Relaxed structures: I4/mmm TiAl3(101) on P21/m Ir4Si5(100)

5 cells of TiAl3(101) on 2 of Ir4Si5(100), with [1-3-1] along [010]; the film is strained by +2.2% and −2.3% in the plane and +0.2% along its normal. The learned potential PET-MAD placed the film on the substrate, for up to three pairs of terminations. DFT then relaxed up to 6 Å on each side of the interface, with the rest of the substrate held and the rest of the film rigid, and the same atoms of each slab alone.

The interface (60 Al, 32 Ir, 40 Si and 20 Ti atoms), relaxed in r2SCAN+rVV10:
152
Lattice="7.2229 0 0 0 12.3462 0 0 0 38.4" pbc="T T F"
Si 0.902 3.706 6.88
Si 4.513 3.706 6.88
Ir 2.706 5.266 7.313
Ir 6.318 5.266 7.313
Si 0.903 9.146 7.487
Si 4.514 9.146 7.487
Ir 2.711 2.436 8.15
Ir 6.322 2.436 8.15
Ir 2.707 7.917 8.277
Ir 6.318 7.917 8.277
Ir 2.708 10.738 8.374
Ir 6.32 10.738 8.374
Si 0.902 6.217 8.607
Si 4.513 6.217 8.607
Si 2.708 4.369 9.413
Si 6.319 4.369 9.413
Si 2.708 0.534 9.536
Si 6.32 0.534 9.536
Si 0.903 2.467 9.72
Si 4.515 2.467 9.72
Si 0.904 11.123 9.74
Si 4.516 11.123 9.74
Si 2.708 9.22 10.333
Si 6.319 9.22 10.333
Ir 0.902 7.502 10.653
Ir 4.513 7.502 10.653
Ir 0.901 4.699 10.774
Ir 4.512 4.699 10.774
Ir 0.9 0.6 11.281
Ir 4.512 0.6 11.281
Si 2.708 6.4 11.802
Si 6.319 6.4 11.802
Ir 0.901 10.073 11.818
Ir 4.512 10.073 11.818
Si 0.903 2.802 12.275
Si 4.514 2.802 12.275
Si 2.705 11.547 12.505
Si 6.332 11.51 12.635
Ir 2.677 4.335 13.099
Ir 6.323 4.305 13.062
Si 0.929 7.995 13.133
Si 4.533 8.028 13.056
Ir 6.251 1.393 13.549
Ir 2.754 1.458 13.479
Ir 6.277 6.908 14.228
Ir 2.676 9.676 14.19
Si 0.873 5.305 14.324
Ir 2.825 6.853 14.265
Ir 6.58 9.748 14.375
Si 4.536 5.094 14.502
Si 0.904 1.392 14.933
Si 2.774 11.884 14.983
Si 6.29 3.241 15.136
Si 4.461 1.517 15.193
Si 2.483 3.271 15.181
Si 6.398 11.93 15.288
Si 4.594 10.089 15.522
Si 1.127 10.008 16.016
Si 3.013 8.22 16.198
Si 6.513 8.163 16.364
Ir 4.377 3.596 16.537
Ir 0.541 5.841 16.559
Ir 4.796 6.418 16.666
Ir 0.671 2.925 16.773
Ir 4.38 12.123 16.755
Ir 1.254 12.319 16.75
Si 2.734 5.37 17.091
Al 2.847 1.959 17.696
Ir 4.703 9.199 17.723
Si 6.102 4.691 17.813
Ir 1.284 8.255 17.762
Si 6.497 0.043 17.889
Al 5.393 2.245 18.562
Al 3.634 7.265 18.746
Al 6.863 9.856 18.708
Al 1.14 4.628 18.783
Si 2.432 12.094 18.932
Ti 6.416 6.926 19.237
Ti 3.778 4.504 19.317
Ti 0.723 1.874 19.447
Ti 2.227 9.599 19.631
Ti 4.955 11.804 19.618
Al 3.388 1.679 20.392
Al 6.297 4.1 20.401
Al 1.811 6.672 20.381
Al 4.838 9.098 20.402
Al 0.464 11.56 20.51
Al 1.753 3.796 21.242
Al 4.566 6.332 21.212
Al 6.037 1.359 21.287
Al 0.219 8.78 21.264
Al 3.164 11.236 21.439
Al 4.35 3.575 22.139
Al 7.196 6.009 22.133
Al 1.459 1.096 22.175
Al 2.881 8.464 22.152
Al 5.779 10.929 22.2
Ti 4.098 0.789 23.029
Ti 6.984 3.238 23.001
Ti 2.635 5.7 23
Ti 5.522 8.149 23.018
Ti 1.192 10.617 23.059
Al 6.729 0.444 23.914
Al 2.398 2.924 23.901
Al 5.278 5.386 23.904
Al 0.942 7.844 23.901
Al 3.842 10.301 23.941
Al 2.152 0.134 24.784
Al 5.042 2.603 24.784
Al 0.708 5.072 24.784
Al 3.597 7.541 24.784
Al 6.486 10.011 24.784
Al 0.471 2.3 25.654
Al 3.361 4.77 25.654
Al 6.25 7.239 25.654
Al 1.916 9.708 25.654
Al 4.805 12.177 25.654
Ti 3.114 1.987 26.529
Ti 6.003 4.457 26.529
Ti 1.669 6.926 26.529
Ti 4.559 9.395 26.529
Ti 0.225 11.864 26.529
Al 5.754 1.669 27.391
Al 1.42 4.138 27.391
Al 4.309 6.607 27.391
Al 7.199 9.077 27.391
Al 2.865 11.546 27.391
Al 1.178 1.371 28.257
Al 4.067 3.84 28.257
Al 6.956 6.309 28.257
Al 2.623 8.778 28.257
Al 5.512 11.248 28.257
Al 3.824 1.069 29.099
Al 6.714 3.538 29.099
Al 2.38 6.008 29.099
Al 5.269 8.477 29.099
Al 0.935 10.946 29.099
Ti 6.478 0.746 30.02
Ti 2.144 3.216 30.02
Ti 5.033 5.685 30.02
Ti 0.7 8.154 30.02
Ti 3.589 10.623 30.02
Al 1.822 0.499 30.868
Al 4.711 2.968 30.868
Al 0.377 5.437 30.868
Al 3.266 7.906 30.868
Al 6.155 10.376 30.868
Al 4.333 0.412 31.606
Al 0 2.881 31.606
Al 2.889 5.35 31.606
Al 5.778 7.819 31.606
Al 1.444 10.289 31.606

The strained slab of I4/mmm TiAl3(101) alone (60 Al and 20 Ti atoms), relaxed in r2SCAN+rVV10:
80
Lattice="7.2229 0 0 0 12.3462 0 0 0 25.92" pbc="T T F"
Al 5.348 2.233 6.483
Al 1.015 4.702 6.483
Al 3.904 7.172 6.483
Al 6.793 9.64 6.483
Al 2.459 12.111 6.483
Ti 0.74 2.005 7.256
Ti 3.629 4.474 7.256
Ti 6.518 6.943 7.256
Ti 2.185 9.413 7.256
Ti 5.074 11.882 7.256
Al 3.374 1.661 8.13
Al 6.263 4.13 8.129
Al 1.929 6.599 8.129
Al 4.819 9.068 8.13
Al 0.485 11.537 8.129
Al 6.04 1.353 9.033
Al 1.706 3.822 9.033
Al 4.595 6.291 9.033
Al 0.262 8.76 9.033
Al 3.151 11.229 9.033
Al 1.46 1.05 9.906
Al 4.349 3.519 9.906
Al 0.015 5.989 9.906
Al 2.904 8.458 9.906
Al 5.793 10.927 9.906
Ti 4.105 0.733 10.795
Ti 6.994 3.202 10.795
Ti 2.661 5.672 10.795
Ti 5.55 8.141 10.795
Ti 1.216 10.61 10.795
Al 6.747 0.416 11.669
Al 2.413 2.885 11.669
Al 5.302 5.354 11.669
Al 0.968 7.823 11.669
Al 3.857 10.293 11.669
Al 2.169 0.108 12.548
Al 5.058 2.577 12.548
Al 0.724 5.046 12.548
Al 3.613 7.515 12.548
Al 6.503 9.985 12.548
Al 0.488 2.274 13.418
Al 3.377 4.744 13.418
Al 6.266 7.213 13.418
Al 1.932 9.682 13.418
Al 4.822 12.151 13.418
Ti 3.13 1.961 14.294
Ti 6.019 4.431 14.294
Ti 1.686 6.9 14.294
Ti 4.575 9.369 14.294
Ti 0.241 11.838 14.294
Al 5.77 1.643 15.155
Al 1.437 4.112 15.155
Al 4.326 6.582 15.155
Al 7.215 9.051 15.155
Al 2.881 11.52 15.155
Al 1.194 1.345 16.021
Al 4.083 3.814 16.021
Al 6.973 6.283 16.021
Al 2.639 8.752 16.021
Al 5.528 11.222 16.021
Al 3.841 1.043 16.863
Al 6.73 3.512 16.863
Al 2.396 5.982 16.863
Al 5.285 8.451 16.863
Al 0.952 10.92 16.863
Ti 6.494 0.72 17.785
Ti 2.161 3.19 17.785
Ti 5.05 5.659 17.785
Ti 0.716 8.128 17.785
Ti 3.605 10.597 17.785
Al 1.838 0.473 18.632
Al 4.727 2.942 18.632
Al 0.394 5.411 18.632
Al 3.283 7.88 18.632
Al 6.172 10.35 18.632
Al 4.35 0.386 19.37
Al 0.016 2.855 19.37
Al 2.905 5.324 19.37
Al 5.794 7.793 19.37
Al 1.46 10.263 19.37

The interface (60 Al, 32 Ir, 40 Si and 20 Ti atoms), relaxed in r2SCAN+rVV10:
152
Lattice="7.2229 0 0 0 12.3462 0 0 0 38.4" pbc="T T F"
Si 0.902 3.706 6.788
Si 4.513 3.706 6.788
Ir 2.706 5.266 7.221
Ir 6.318 5.266 7.221
Si 0.903 9.146 7.394
Si 4.514 9.146 7.394
Ir 2.711 2.436 8.057
Ir 6.322 2.436 8.057
Ir 2.707 7.917 8.184
Ir 6.318 7.917 8.184
Ir 2.708 10.738 8.282
Ir 6.32 10.738 8.282
Si 0.902 6.217 8.514
Si 4.513 6.217 8.514
Si 2.708 4.369 9.32
Si 6.319 4.369 9.32
Si 2.708 0.534 9.443
Si 6.32 0.534 9.443
Si 0.903 2.467 9.627
Si 4.515 2.467 9.627
Si 0.904 11.123 9.647
Si 4.516 11.123 9.647
Si 2.708 9.22 10.24
Si 6.319 9.22 10.24
Ir 0.902 7.502 10.56
Ir 4.513 7.502 10.56
Ir 0.901 4.699 10.681
Ir 4.512 4.699 10.681
Ir 0.9 0.6 11.188
Ir 4.512 0.6 11.188
Si 2.708 6.4 11.709
Si 6.319 6.4 11.709
Ir 0.901 10.073 11.725
Ir 4.512 10.073 11.725
Si 0.903 2.802 12.182
Si 4.514 2.802 12.182
Si 2.712 11.539 12.403
Si 6.304 11.565 12.539
Ir 2.731 4.332 12.895
Si 0.907 8.014 12.964
Si 4.528 7.985 13.022
Ir 6.294 4.294 13.052
Ir 2.79 1.402 13.448
Ir 6.249 1.416 13.626
Ir 2.795 9.675 13.957
Ir 2.642 6.854 14.145
Ir 6.206 9.715 14.135
Ir 6.398 6.882 14.173
Si 0.899 5.13 14.449
Si 4.507 5.247 14.355
Si 2.715 3.267 14.873
Si 2.802 11.831 14.912
Si 0.923 1.531 15.057
Si 6.188 3.291 15.214
Si 6.31 11.877 15.215
Si 4.475 1.399 15.299
Si 0.961 10.019 15.286
Si 4.386 9.932 15.611
Si 6.196 8.236 16.202
Si 2.494 7.871 16.265
Ir 1.001 3.665 16.375
Ir 4.549 6.293 16.474
Ir 1.162 12.12 16.547
Ir 4.142 3.419 16.674
Ir 4.401 11.927 16.964
Ir 0.36 6.426 17.253
Si 2.51 5.301 17.548
Ir 0.962 9.313 17.502
Si 6.109 4.457 17.622
Si 2.576 1.591 17.735
Ir 4.087 8.939 17.71
Si 6.671 11.274 17.978
Al 5.205 1.617 18.331
Al 2.47 10.974 18.55
Al 0.94 3.503 18.829
Al 6.357 8.428 18.767
Al 4.077 6.629 18.852
Al 0.576 0.853 19.385
Al 3.603 3.562 19.422
Al 6.55 5.933 19.62
Al 2.115 8.407 19.554
Al 4.869 10.749 19.589
Ti 3.254 0.743 20.241
Ti 1.897 5.655 20.301
Ti 6.127 3.187 20.364
Ti 0.303 10.547 20.391
Ti 4.685 8.197 20.704
Al 5.87 0.397 21.249
Al 1.579 2.834 21.298
Al 4.484 5.338 21.295
Al 0.128 7.813 21.346
Al 2.948 10.288 21.345
Al 1.321 0.089 22.1
Al 4.224 2.522 22.128
Al 7.156 5.014 22.145
Al 2.732 7.456 22.218
Al 5.659 10.03 22.236
Al 6.861 2.24 23.009
Al 2.547 4.696 23.028
Al 3.962 12.157 23.028
Al 5.439 7.164 23.074
Al 1.064 9.663 23.064
Ti 2.28 1.928 23.901
Ti 5.183 4.384 23.9
Ti 0.839 6.857 23.95
Ti 3.722 9.34 23.918
Ti 6.621 11.831 23.919
Al 4.92 1.614 24.796
Al 0.587 4.083 24.796
Al 3.476 6.552 24.796
Al 6.365 9.021 24.796
Al 2.031 11.491 24.796
Al 0.355 1.306 25.674
Al 3.244 3.775 25.674
Al 6.133 6.244 25.674
Al 1.8 8.713 25.674
Al 4.689 11.183 25.674
Al 3.008 1.003 26.544
Al 5.897 3.472 26.544
Al 1.563 5.942 26.544
Al 4.452 8.411 26.544
Al 0.119 10.88 26.544
Ti 5.647 0.684 27.402
Ti 1.313 3.154 27.402
Ti 4.203 5.623 27.402
Ti 7.092 8.092 27.402
Ti 2.758 10.561 27.402
Al 1.064 0.364 28.283
Al 3.953 2.833 28.283
Al 6.842 5.302 28.283
Al 2.509 7.772 28.283
Al 5.398 10.241 28.283
Al 3.722 0.056 29.131
Al 6.611 2.525 29.131
Al 2.277 4.994 29.131
Al 5.166 7.463 29.131
Al 0.833 9.933 29.131
Al 2.058 2.206 30.054
Al 4.947 4.675 30.054
Al 0.613 7.144 30.054
Al 3.502 9.614 30.054
Al 6.391 12.083 30.054
Ti 4.68 1.888 30.892
Ti 0.346 4.357 30.892
Ti 3.236 6.827 30.892
Ti 6.125 9.296 30.892
Ti 1.791 11.765 30.892
Al 0.066 1.664 31.683
Al 2.955 4.133 31.683
Al 5.845 6.603 31.683
Al 1.511 9.072 31.683
Al 4.4 11.541 31.683

The strained slab of I4/mmm TiAl3(101) alone (60 Al and 20 Ti atoms), relaxed in r2SCAN+rVV10:
80
Lattice="7.2229 0 0 0 12.3462 0 0 0 25.92" pbc="T T F"
Al 5.41 1.033 6.505
Al 1.076 3.502 6.505
Al 3.965 5.971 6.505
Al 6.854 8.44 6.505
Al 2.521 10.91 6.505
Al 0.69 0.956 7.229
Al 3.579 3.426 7.229
Al 6.469 5.895 7.229
Al 2.135 8.364 7.229
Al 5.024 10.833 7.229
Ti 3.266 0.7 8.087
Ti 6.155 3.169 8.087
Ti 1.822 5.638 8.087
Ti 4.711 8.107 8.087
Ti 0.377 10.576 8.087
Al 5.918 0.376 9.027
Al 1.584 2.846 9.027
Al 4.473 5.315 9.027
Al 0.14 7.784 9.027
Al 3.029 10.253 9.027
Al 1.351 0.065 9.859
Al 4.24 2.534 9.859
Al 7.129 5.003 9.859
Al 2.795 7.472 9.859
Al 5.684 9.942 9.859
Al 6.873 2.246 10.739
Al 2.539 4.715 10.739
Al 5.428 7.184 10.739
Al 1.095 9.653 10.739
Al 3.984 12.123 10.739
Ti 2.296 1.926 11.614
Ti 5.185 4.395 11.614
Ti 0.851 6.865 11.614
Ti 3.74 9.334 11.614
Ti 6.63 11.803 11.614
Al 4.933 1.609 12.489
Al 0.599 4.079 12.489
Al 3.488 6.548 12.489
Al 6.377 9.017 12.489
Al 2.043 11.486 12.489
Al 0.367 1.302 13.366
Al 3.256 3.771 13.366
Al 6.145 6.24 13.366
Al 1.812 8.709 13.366
Al 4.701 11.179 13.366
Al 3.02 0.999 14.236
Al 5.909 3.468 14.236
Al 1.575 5.938 14.236
Al 4.464 8.407 14.236
Al 0.131 10.876 14.236
Ti 5.659 0.68 15.095
Ti 1.325 3.15 15.095
Ti 4.215 5.619 15.095
Ti 7.104 8.088 15.095
Ti 2.77 10.557 15.095
Al 1.076 0.36 15.975
Al 3.965 2.829 15.975
Al 6.854 5.298 15.975
Al 2.521 7.768 15.975
Al 5.41 10.237 15.975
Al 3.734 0.052 16.824
Al 6.623 2.521 16.824
Al 2.289 4.99 16.824
Al 5.178 7.46 16.824
Al 0.845 9.929 16.824
Al 2.07 2.202 17.746
Al 4.959 4.671 17.746
Al 0.625 7.14 17.746
Al 3.514 9.61 17.746
Al 6.403 12.079 17.746
Ti 4.692 1.884 18.584
Ti 0.358 4.353 18.584
Ti 3.248 6.823 18.584
Ti 6.137 9.292 18.584
Ti 1.803 11.761 18.584
Al 0.078 1.66 19.376
Al 2.967 4.13 19.376
Al 5.856 6.599 19.376
Al 1.523 9.068 19.376
Al 4.412 11.537 19.376
